Relaxed point defects in TiAl3 (I4/mmm)

Each is one defect in a periodic cell, named by the atoms that it adds and removes. Nearby atoms may have rearranged, and its site needn't be the most stable one. Unless it was free, the lattice is the bulk crystal's, which may come from another functional.

One interstitial He atom (Al24HeTi8), relaxed in r2SCAN with the lattice free:
33
Lattice="-3.8848 3.8848 0 -9.712 9.7119 -16.7687 -13.5891 5.8348 -16.7687" pbc="T T T"
Al -21.374 15.523 -29.367
Al -23.329 17.478 -29.367
Al -17.489 11.651 -25.154
Al -19.431 13.594 -25.154
Al -17.491 13.592 -23.069
Ti -15.548 11.649 -23.027
Al -15.547 9.696 -20.942
Al -13.595 11.648 -20.942
Al -17.502 11.651 -20.942
Al -15.55 13.603 -20.942
Al -15.548 11.649 -19.028
Ti -13.606 9.707 -18.711
Al -13.698 7.767 -16.77
He -11.664 7.765 -16.77
Al -15.546 9.616 -16.77
Al -11.666 9.799 -16.77
Al -13.515 11.647 -16.77
Ti -13.606 9.707 -14.83
Ti -9.725 9.703 -14.829
Al -11.668 11.646 -14.637
Al -11.664 7.765 -14.512
Al -9.71 7.763 -12.598
Al -11.665 9.718 -12.598
Al -9.721 5.822 -10.472
Ti -11.664 7.765 -10.513
Ti -7.783 7.761 -10.514
Al -9.725 9.703 -10.471
Al -5.838 3.878 -8.386
Al -7.781 5.82 -8.386
Al -3.898 3.876 -6.3
Ti -5.84 5.818 -6.258
Al -1.956 1.934 -2.135
Ti -3.898 3.876 -1.942
